Relaxed point defects in In2TeSe4 (I4/m)

Each is one defect in a periodic cell, named by the atoms that it adds and removes. Nearby atoms may have rearranged, and its site needn't be the most stable one. Unless it was free, the lattice is the bulk crystal's, which may come from another functional.

Br in place of one Se atom (BrIn16Se31Te8, charge -1), loosely relaxed in r2SCAN+rVV10:
56
Lattice="7.566 -7.566 6.9651 7.566 7.566 6.9651 -7.566 -7.566 6.9651" pbc="T T T"
Se 1.288 -2.321 3.486
Se 2.43 1.376 3.525
In -0.02 -3.792 5.209
In 3.828 -0.063 5.23
Te 7.197 -6.643 6.931
Se -2.306 -6.23 6.951
Se 4.669 -5.893 6.961
Se 1.395 -5.13 6.963
Se 6.38 -2.606 6.99
Se -1.433 -2.455 6.97
Se 2.48 -1.495 6.962
Te 0.042 -0.004 6.977
Se 5.142 1.347 6.974
Se 6.048 5.06 6.958
In 7.695 -4.227 8.629
In 3.688 -7.651 8.705
In -3.817 -7.549 8.677
In -0.011 -3.794 8.726
In 3.831 -0.079 8.705
In 7.52 3.846 8.655
Se 8.924 -2.513 10.319
Se -2.377 -8.944 10.392
Se 5.23 -8.876 10.416
Se 1.338 -2.353 10.441
Se 2.419 1.339 10.418
Se 9.851 1.316 10.415
Se 6.271 2.325 10.413
Te 3.832 3.751 10.406
Te 11.287 3.8 10.395
Se 2.31 -6.267 10.454
Se -1.283 -5.228 10.495
Te -3.711 -3.766 10.5
Te 3.777 -3.813 10.483
Se 5.209 -1.393 10.497
Se 1.334 -10.114 10.592
Se 6.181 -5.251 10.579
In 3.85 -7.496 12.165
In 7.61 -3.772 12.177
In -0.014 -3.718 12.248
In 11.218 -0.054 12.177
In 3.756 -0.034 12.219
In 0.059 -11.785 12.263
Te 0.096 -7.607 13.922
Se 5.211 -6.097 13.905
Se 1.449 -5.11 13.946
Se 9.01 -5.132 13.941
Se 6.149 -2.457 13.914
Se 10.075 -1.605 13.924
Se 2.203 -1.137 13.942
Te 7.576 -0.072 13.943
Br 2.391 -12.163 13.967
Se 2.534 -8.85 13.953
In 3.878 -7.453 15.696
In 7.579 -3.771 15.677
Se 6.115 -5.218 17.261
Se 5.24 -8.84 17.465

Br in place of one Se atom (BrIn16Se31Te8, charge -3), relaxed in r2SCAN+rVV10:
56
Lattice="7.566 -7.566 6.9651 7.566 7.566 6.9651 -7.566 -7.566 6.9651" pbc="T T T"
Se 1.292 -2.298 3.48
Se 2.446 1.278 3.679
In 0.021 -3.752 5.227
In 4.052 -0.186 5.291
Se 5.54 -1.855 6.941
Se 6.187 5.137 6.945
Se -2.311 -6.225 6.955
Se 5.159 -6.21 6.961
Se 1.442 -5.109 6.961
Se -1.442 -2.464 6.972
Se 2.264 -1.304 6.974
Te 7.413 0.134 6.98
Se 5.079 1.67 6.974
In 7.437 -3.695 8.519
In 4.032 -0.169 8.642
In 3.766 -7.62 8.715
In -3.89 -7.464 8.687
In 0.027 -3.76 8.707
In 7.577 3.764 8.753
Se 1.422 -9.844 10.242
Se -2.307 -8.925 10.215
Se 2.416 1.267 10.286
Se 2.366 -6.2 10.411
Se -1.265 -5.232 10.437
Se 1.34 -2.318 10.437
Se 5.166 -8.933 10.496
Te 3.907 -3.82 10.519
Te 11.316 -3.796 10.514
Se 9.911 1.357 10.472
Se 6.259 2.347 10.482
Se 6.165 -5.332 10.644
Se 9.023 -2.316 10.611
Se 5.273 -1.352 10.648
In 0.076 -3.806 12.146
In 3.699 -7.576 12.205
In 7.595 -3.804 12.161
In 11.323 -0.047 12.17
In 3.687 0.074 12.202
In -0.094 -11.245 12.369
Se 2.327 -8.988 13.944
Te 7.529 -7.516 13.933
Se 4.958 -6.101 13.914
Se 6.154 -2.446 13.894
Se 2.491 -1.511 13.933
Se 10.104 -1.502 13.926
Te 0.002 -0.173 13.928
Te 7.583 -0.052 13.922
Br 2.034 -13.017 13.99
Se 8.978 -5.142 13.955
Se 1.473 -5.019 13.956
In 3.731 -7.555 15.66
In 7.534 -3.782 15.688
Se 6.121 -5.294 17.233
Te 3.857 -3.795 17.325
Se 5.193 -8.915 17.371
Te 11.264 -3.789 17.359

Br in place of one Se atom (BrIn16Se31Te8, charge -2, atomic moments summing to 0.7 μB), relaxed in r2SCAN+rVV10:
56
Lattice="7.566 -7.566 6.9651 7.566 7.566 6.9651 -7.566 -7.566 6.9651" pbc="T T T"
Se 1.297 -2.32 3.504
Se 2.395 1.369 3.517
Te 3.816 3.814 3.548
In -0.018 -3.804 5.208
In 3.822 -0.059 5.217
Te 7.175 -6.685 6.83
Se 4.666 -5.935 6.917
Se -2.297 -6.242 6.953
Se 1.384 -5.141 6.971
Se 6.385 -2.551 6.988
Se -1.436 -2.461 6.957
Se 2.494 -1.502 6.964
Te 0.051 -0.006 6.97
Se 5.149 1.348 6.956
Se 6.038 5.051 6.97
In -3.829 -7.555 8.677
In 3.69 -7.639 8.713
In 7.773 -4.234 8.666
In -0.021 -3.79 8.728
In 3.868 -0.095 8.695
In 7.546 3.859 8.65
Se -2.366 -8.93 10.385
Se 5.226 -8.881 10.424
Se 1.316 -2.327 10.428
Se 2.432 1.333 10.375
Se 9.846 1.339 10.41
Se 6.278 2.334 10.393
Te 3.835 3.767 10.386
Se 2.303 -6.258 10.472
Se -1.289 -5.218 10.5
Te 3.774 -3.815 10.514
Se 8.954 -2.381 10.453
Se 5.219 -1.393 10.516
Se 1.333 -10.104 10.569
Se 6.126 -5.266 10.641
In 3.857 -7.485 12.17
In 7.593 -3.763 12.172
In -0.015 -3.697 12.242
In 11.13 -0.114 12.176
In 3.739 -0.009 12.209
In 0.08 -11.772 12.3
Br 2.468 -12.204 13.8
Te 0.102 -7.621 13.926
Se 5.221 -6.101 13.906
Se 1.467 -5.07 13.931
Se 9.002 -5.136 13.936
Se 6.127 -2.465 13.934
Se 2.224 -1.158 13.927
Te 7.56 -0.097 13.944
Se 2.546 -8.852 13.963
Se 10.063 -1.635 13.982
In 3.896 -7.437 15.71
In 7.565 -3.789 15.686
Se 6.115 -5.238 17.276
Te 3.736 -3.782 17.359
Se 5.213 -8.859 17.488

Br in place of one Se atom (BrIn16Se31Te8, atomic moments summing to 0.6 μB), loosely relaxed in r2SCAN+rVV10:
56
Lattice="7.566 -7.566 6.9651 7.566 7.566 6.9651 -7.566 -7.566 6.9651" pbc="T T T"
Te 3.763 -3.784 3.484
Se 1.333 -2.336 3.497
Se 2.409 1.36 3.51
In -0.01 -3.789 5.223
In 3.823 -0.035 5.231
Te 0.046 -0.005 6.946
Te 7.263 -6.984 6.95
Se -2.345 -6.211 6.961
Se 4.795 -6.022 6.965
Se 1.4 -5.136 6.969
Se 6.34 -2.686 6.96
Se -1.436 -2.448 6.967
Se 2.495 -1.476 6.969
Se 5.139 1.402 6.962
Se 6.12 5.182 6.955
In -3.8 -7.572 8.696
In 3.663 -7.648 8.721
In 7.667 -4.106 8.708
In -0.012 -3.789 8.71
In 3.834 -0.038 8.699
In 7.555 3.857 8.682
Se -2.354 -8.93 10.418
Se 5.218 -8.876 10.418
Se 8.913 -2.449 10.38
Se 1.356 -2.348 10.426
Se 2.404 1.345 10.424
Se 9.876 1.328 10.415
Se 6.265 2.358 10.408
Te 3.824 3.776 10.43
Se 1.337 -10.048 10.549
Se 2.313 -6.246 10.468
Se 6.207 -5.262 10.548
Se -1.301 -5.203 10.495
Te -3.73 -3.772 10.462
Te 3.782 -3.802 10.455
Se 5.219 -1.374 10.473
In 0.084 -11.734 12.201
In 3.845 -7.497 12.174
In 7.594 -3.767 12.199
In 0.009 -3.709 12.213
In 11.212 -0.07 12.175
In 3.771 -0.022 12.197
Se 2.506 -8.855 13.941
Te 0.075 -7.598 13.929
Se 5.21 -6.101 13.918
Se 1.404 -5.133 13.938
Se 9.006 -5.131 13.941
Se 6.12 -2.457 13.929
Se 10.028 -1.579 13.933
Se 2.236 -1.182 13.93
Te 7.553 -0.055 13.92
Br 2.194 -12.207 13.954
In 3.865 -7.48 15.688
In 7.581 -3.762 15.671
Se 6.172 -5.257 17.296
Se 5.224 -8.861 17.457

Br in place of one Se atom (BrIn42Se83Te21, charge +1), relaxed in r2SCAN+rVV10:
147
Lattice="-15.132 0 6.9651 -7.566 -15.132 0 3.783 3.783 17.4127" pbc="T T T"
In -3.771 -7.537 1.748
In -7.717 -11.163 1.825
Se -12.808 -13.808 3.491
Se -8.879 -12.807 3.458
Te -11.381 -11.368 3.473
Se -6.225 -9.891 3.51
Se -9.935 -8.91 3.464
Se -5.227 -6.234 3.493
Se -8.907 -5.231 3.481
Te -3.798 -3.789 3.487
Se -6.24 -2.351 3.491
Se -2.361 -1.337 3.481
In -15.136 -11.368 5.228
In -7.555 -11.378 5.231
In -11.35 -7.576 5.228
In -3.785 -7.575 5.23
In -7.568 -3.803 5.232
In -11.36 -0.04 5.228
In -3.792 -0.008 5.229
Se -17.621 -13.712 6.967
Se -10.024 -13.697 6.96
Se -13.702 -12.694 6.969
Se -6.129 -12.697 6.975
Br -21.28 -12.488 6.969
Se -16.577 -10.025 6.963
Se -9.003 -10.031 6.952
Se -12.675 -9.033 6.964
Se -5.119 -9.019 6.967
Te -15.115 -7.609 6.962
Te -7.564 -7.582 6.961
Se -17.554 -6.111 6.966
Se -10.017 -6.139 6.964
Se -2.456 -6.133 6.97
Se -13.67 -5.146 6.964
Se -6.129 -5.13 6.971
Se -9.002 -2.464 6.969
Se -1.448 -2.457 6.969
Se -12.664 -1.521 6.966
Se -5.136 -1.443 6.968
Te -15.209 -0.244 6.969
Te -7.572 -0.016 6.968
Te -0.006 -0.013 6.962
In -15.133 -11.354 8.707
In -7.574 -11.355 8.708
In -11.346 -7.58 8.705
In -3.789 -7.575 8.709
In -15.078 -3.869 8.749
In -7.565 -3.797 8.712
In -11.364 -0.039 8.707
In -3.788 -0.005 8.704
Se -20.355 -13.809 10.435
Se -16.476 -12.794 10.445
Se -8.91 -12.8 10.442
Te -18.897 -11.368 10.431
Te -11.357 -11.36 10.448
Se -13.807 -9.913 10.447
Se -17.483 -8.902 10.443
Se -9.915 -8.913 10.446
Se -12.786 -6.247 10.445
Se -2.356 -1.344 10.443
Se -5.231 1.325 10.444
Se -6.24 -9.914 10.451
Se -5.221 -6.251 10.461
Se -16.476 -5.246 10.47
Se -8.905 -5.237 10.451
Te -11.342 -3.799 10.455
Te -3.788 -3.797 10.453
Se -13.81 -2.353 10.45
Se -6.236 -2.354 10.45
Se -9.916 -1.347 10.451
In -15.136 -11.352 12.189
In -7.576 -11.361 12.182
In -11.36 -7.591 12.187
In -3.77 -7.596 12.181
In -15.14 -3.79 12.201
In -7.577 -3.785 12.186
In -11.356 -0.009 12.186
In -3.796 -0.013 12.181
Se -13.707 -12.689 13.933
Se -16.581 -10.026 13.927
Se -9.022 -10.028 13.923
Se -12.693 -9.021 13.931
Te -15.144 -7.578 13.932
Te -7.6 -7.583 13.931
Se -10.015 -6.151 13.929
Se -2.442 -6.11 13.903
Se -13.702 -5.127 13.935
Se -6.155 -5.123 13.943
Se -9.021 -2.453 13.918
Se -1.439 -2.454 13.924
Se -12.691 -1.449 13.924
Se -5.126 -1.448 13.927
Te -7.58 -0.001 13.922
Te -0.015 -0.004 13.925
Se -10.025 1.436 13.925
Se -2.457 1.433 13.92
Se 1.424 2.445 13.932
Se -5.095 -9.027 13.951
In -3.926 -7.394 15.589
In -15.151 -11.358 15.672
In -7.611 -11.376 15.665
In -11.366 -7.582 15.672
In -15.141 -3.791 15.674
In -7.591 -3.765 15.671
In -11.358 -0.006 15.664
In -3.82 0.022 15.655
Te -18.925 -11.362 17.412
Te -11.388 -11.349 17.417
Se -6.213 -10.013 17.416
Se -13.817 -9.915 17.416
Se -17.474 -8.917 17.403
Se -9.924 -8.912 17.414
Se -12.797 -6.243 17.413
Se -5.306 -6.216 17.407
Se -16.47 -5.235 17.414
Se -8.909 -5.221 17.41
Se -1.349 -5.147 17.412
Te -11.364 -3.785 17.41
Te -3.789 -3.682 17.407
Se -13.808 -2.348 17.412
Se -6.268 -2.307 17.41
Se -9.927 -1.341 17.409
Se -2.378 -1.319 17.409
Se -12.799 1.327 17.406
Se -5.253 1.334 17.412
Se 2.387 1.294 17.416
Se -8.911 2.33 17.416
Se -1.362 2.313 17.412
In -11.36 -7.573 19.149
In -7.588 -3.771 19.147
In -11.362 0 19.144
In -15.153 -11.358 19.158
In -15.134 -3.795 19.151
In -3.816 0.023 19.163
In -0.049 3.753 19.161
Se -16.575 -10.027 20.915
Se -12.694 -9.015 20.896
Te -15.117 -7.587 20.911
Se -10.014 -6.147 20.897
Se -13.696 -5.124 20.899
Se -9.011 -2.459 20.908
Se -12.692 -1.46 20.875
Te -7.564 -0.009 20.896
Se -10.028 1.433 20.895
Se -6.135 2.437 20.887
In -15.114 -3.756 22.63
In -11.298 -0.083 22.597

Br in place of one Se atom (BrIn16Se31Te8, charge +1), relaxed in HSE06:
56
Lattice="7.566 -7.566 6.9651 7.566 7.566 6.9651 -7.566 -7.566 6.9651" pbc="T T T"
Te -3.751 -3.794 3.499
Se 1.39 -2.399 3.487
Se 2.399 1.343 3.453
In 0.033 -3.79 5.235
In 3.796 0.037 5.218
Se 5.183 -6.267 6.962
Se -2.442 -6.196 6.963
Se 1.408 -5.159 6.969
Se -1.37 -2.427 6.953
Se 6.098 -2.387 6.956
Se 2.47 -1.374 6.966
Te 0.043 -0.008 6.973
Se 5.15 1.448 6.958
Se 6.215 5.123 6.958
Te 7.52 7.348 6.965
In -3.77 -7.61 8.704
In 3.771 -7.582 8.715
In 0.013 -3.788 8.687
In 3.806 0.041 8.706
In 7.614 3.743 8.747
In 7.416 -3.565 8.801
Se 1.39 -9.937 10.42
Se 5.192 -8.924 10.447
Se -1.342 -5.184 10.433
Se 6.246 -5.181 10.434
Te -3.758 -3.802 10.431
Te 3.786 -3.79 10.437
Se 1.379 -2.393 10.427
Se 5.194 -1.353 10.426
Se 9.975 1.355 10.43
Se -2.371 -8.921 10.471
Se 2.409 -6.209 10.46
Se 8.955 -2.37 10.483
Se 2.406 1.349 10.468
Se 6.227 2.381 10.464
In -0.115 -11.158 12.114
In 0.059 -3.822 12.141
In 3.82 -7.562 12.194
In 7.605 -3.81 12.205
In 3.788 -0.038 12.189
In 11.324 -0.019 12.184
Br 1.388 -12.486 13.948
Se 2.431 -8.918 13.933
Te 0.032 -7.491 13.923
Se 5.175 -6.172 13.931
Se 9.003 -5.151 13.939
Se 1.42 -5.137 13.931
Se 6.194 -2.458 13.931
Se 2.471 -1.477 13.929
Se 9.987 -1.407 13.938
Te 7.561 -0.021 13.938
In 3.829 -7.568 15.671
In 7.596 -3.807 15.667
Se 5.187 -8.933 17.426
Se 6.256 -5.188 17.444
Te 3.797 -3.799 17.423

Br in place of one Se atom (BrIn16Se31Te8, atomic moments summing to 0.6 μB), relaxed in HSE06:
56
Lattice="7.566 -7.566 6.9651 7.566 7.566 6.9651 -7.566 -7.566 6.9651" pbc="T T T"
Te -3.742 -3.815 3.513
Se 1.368 -2.432 3.451
Se 2.405 1.34 3.464
In 0.03 -3.796 5.228
In 3.777 -0.011 5.221
Se -2.432 -6.2 6.962
Se 5.207 -6.218 6.962
Se 1.419 -5.147 6.97
Se -1.372 -2.438 6.959
Se 6.104 -2.423 6.958
Se 2.437 -1.416 6.972
Te 0.031 -0.018 6.956
Se 5.103 1.408 6.958
Se 5.911 4.858 6.959
In -3.777 -7.61 8.697
In 3.843 -7.58 8.696
In 0.014 -3.799 8.7
In 3.79 -0.006 8.708
In 7.486 3.789 8.69
In 7.488 -3.589 8.769
Se 1.396 -9.931 10.399
Se 2.418 -6.223 10.422
Se -1.348 -5.205 10.422
Se 6.265 -5.172 10.41
Te -3.745 -3.818 10.409
Se 5.184 -1.367 10.436
Te 11.344 3.762 10.447
Se -2.382 -8.934 10.467
Se 5.205 -8.929 10.467
Te 3.775 -3.799 10.455
Se 1.365 -2.43 10.463
Se 8.96 -2.365 10.497
Se 2.407 1.343 10.457
Se 9.984 1.341 10.463
Se 6.22 2.362 10.483
In -0.059 -11.168 12.133
In 3.829 -7.527 12.182
In -0.07 -3.774 12.202
In 7.604 -3.812 12.197
In 3.781 -0.041 12.198
In 11.4 -0.013 12.2
Br 1.636 -12.208 13.941
Se 2.433 -8.839 13.93
Te 0.015 -7.453 13.934
Se 5.186 -6.147 13.931
Se 8.998 -5.161 13.939
Se 1.389 -5.121 13.932
Se 6.213 -2.449 13.928
Se 2.457 -1.454 13.932
Se 10.007 -1.399 13.934
Te 0.021 -0.085 13.929
Te 7.604 -0.02 13.935
In 3.836 -7.536 15.679
In 7.595 -3.81 15.671
Se 5.205 -8.933 17.406
Se 6.268 -5.177 17.461

Br in place of one Se atom (BrIn16Se31Te8, charge -1), relaxed in HSE06:
56
Lattice="7.566 -7.566 6.9651 7.566 7.566 6.9651 -7.566 -7.566 6.9651" pbc="T T T"
Se 1.309 -2.367 3.484
Se 2.471 1.382 3.516
In -0.009 -3.795 5.215
In 3.821 -0.06 5.233
Te 7.18 -6.564 6.93
Se -2.316 -6.256 6.953
Se 4.68 -5.911 6.959
Se 1.375 -5.148 6.965
Se 6.421 -2.598 6.983
Se -1.388 -2.435 6.966
Se 2.453 -1.449 6.968
Te 0.036 0.005 6.971
Se 5.154 1.313 6.971
Se 6.074 5.078 6.957
In 7.683 -4.196 8.632
In 3.686 -7.652 8.71
In -3.821 -7.577 8.672
In -0.004 -3.794 8.718
In 3.832 -0.077 8.704
In 7.515 3.842 8.655
Se 8.935 -2.555 10.336
Se -2.417 -8.963 10.398
Se 5.194 -8.89 10.421
Se 1.35 -2.393 10.443
Se 2.464 1.35 10.421
Se 9.889 1.334 10.417
Se 6.26 2.356 10.426
Te 3.836 3.74 10.411
Te 11.297 3.795 10.41
Se 2.347 -6.243 10.452
Se -1.298 -5.194 10.483
Te -3.716 -3.782 10.497
Te 3.775 -3.803 10.476
Se 5.172 -1.411 10.5
Se 1.352 -10.159 10.573
Se 6.167 -5.214 10.565
In 3.852 -7.489 12.165
In 7.605 -3.786 12.18
In -0.021 -3.724 12.248
In 11.218 -0.063 12.175
In 3.749 -0.049 12.224
In 0.056 -11.764 12.258
Se 2.521 -8.828 13.946
Te 0.111 -7.605 13.93
Se 5.232 -6.126 13.911
Se 1.407 -5.141 13.948
Se 8.979 -5.15 13.94
Se 6.191 -2.442 13.917
Se 10.055 -1.572 13.928
Se 2.215 -1.136 13.94
Te 7.561 -0.055 13.93
Br 2.369 -12.138 13.967
In 3.875 -7.459 15.695
In 7.576 -3.787 15.676
Se 6.11 -5.196 17.277
Se 5.202 -8.86 17.459

Br in place of one Se atom (BrIn16Se31Te8, charge -2, atomic moments summing to 0.7 μB), relaxed in HSE06:
56
Lattice="7.566 -7.566 6.9651 7.566 7.566 6.9651 -7.566 -7.566 6.9651" pbc="T T T"
Se 1.304 -2.36 3.489
Se 2.417 1.394 3.513
In -0.016 -3.801 5.208
In 3.81 -0.048 5.211
Te 7.17 -6.65 6.811
Se 4.686 -5.939 6.911
Se 5.169 1.297 6.949
Se -2.296 -6.273 6.951
Se 1.352 -5.148 6.976
Se 6.442 -2.558 6.99
Se -1.395 -2.444 6.96
Se 2.462 -1.458 6.952
Te 0.04 0.001 6.968
Se 6.065 5.047 6.975
In 7.55 3.835 8.643
In -3.851 -7.554 8.667
In 3.712 -7.618 8.723
In 7.818 -4.246 8.69
In -0.019 -3.787 8.733
In 3.865 -0.104 8.684
Se -2.42 -8.939 10.376
Se 5.206 -8.886 10.426
Se 1.311 -2.356 10.438
Se 2.484 1.351 10.358
Se 9.878 1.359 10.412
Se 6.265 2.358 10.402
Te 3.843 3.76 10.378
Se 2.346 -6.242 10.478
Se -1.317 -5.188 10.48
Te 3.781 -3.811 10.517
Te 11.357 -3.737 10.517
Se 8.975 -2.38 10.52
Se 5.184 -1.413 10.512
Se 1.357 -10.147 10.553
Se 6.093 -5.23 10.651
In 3.864 -7.489 12.177
In 7.58 -3.768 12.182
In -0.03 -3.717 12.236
In 11.125 -0.102 12.184
In 3.736 -0.016 12.203
In 0.092 -11.761 12.299
Br 2.477 -12.227 13.718
Te 0.112 -7.653 13.921
Se 5.221 -6.141 13.941
Se 8.963 -5.151 13.938
Se 1.429 -5.107 13.919
Se 6.158 -2.442 13.942
Se 2.236 -1.159 13.917
Se 2.535 -8.849 13.959
Se 10.064 -1.581 14.004
Te 7.548 -0.083 13.965
In 3.867 -7.465 15.718
In 7.567 -3.786 15.681
Se 6.104 -5.18 17.282
Te 3.74 -3.771 17.362
Se 5.173 -8.864 17.499

Br in place of one Se atom (BrIn16Se31Te8, charge -3), loosely relaxed in HSE06:
56
Lattice="7.566 -7.566 6.9651 7.566 7.566 6.9651 -7.566 -7.566 6.9651" pbc="T T T"
Se 1.31 -2.321 3.484
Se 2.484 1.29 3.677
In 0.019 -3.756 5.218
In 4.051 -0.176 5.287
Se 5.522 -1.831 6.938
Se 6.228 5.168 6.947
Se -2.314 -6.269 6.953
Se 5.196 -6.255 6.958
Se 1.397 -5.125 6.963
Se -1.395 -2.448 6.97
Se 2.276 -1.264 6.975
Te 7.354 0.138 6.973
Se 5.082 1.655 6.973
In 7.433 -3.697 8.537
In 4.035 -0.162 8.645
In 3.774 -7.609 8.712
In -3.896 -7.476 8.685
In 0.026 -3.763 8.715
In 7.595 3.772 8.756
Se 1.446 -9.874 10.223
Se -2.342 -8.937 10.22
Se 2.456 1.281 10.281
Se 2.403 -6.187 10.413
Se -1.274 -5.203 10.448
Se 1.348 -2.337 10.433
Se 5.128 -8.946 10.491
Te 3.913 -3.829 10.533
Te 11.302 -3.787 10.525
Se 9.951 1.373 10.47
Se 6.255 2.377 10.469
Se 9.045 -2.337 10.644
Se 5.24 -1.367 10.642
Se 6.132 -5.313 10.681
In 0.08 -3.8 12.144
In 3.695 -7.579 12.208
In 7.593 -3.804 12.176
In 11.326 -0.041 12.174
In 3.683 0.061 12.199
In -0.096 -11.264 12.36
Se 2.287 -8.947 13.939
Te 7.541 -7.515 13.935
Se 4.957 -6.132 13.921
Se 6.18 -2.425 13.901
Se 2.482 -1.504 13.932
Se 10.1 -1.472 13.93
Te 0.04 -0.177 13.926
Te 7.57 -0.056 13.923
Br 2.055 -13.012 13.984
Se 8.957 -5.161 13.954
Se 1.44 -5.031 13.953
In 3.715 -7.568 15.656
In 7.543 -3.785 15.68
Se 6.097 -5.285 17.192
Te 3.876 -3.806 17.313
Te 11.256 -3.78 17.346
Se 5.149 -8.931 17.377
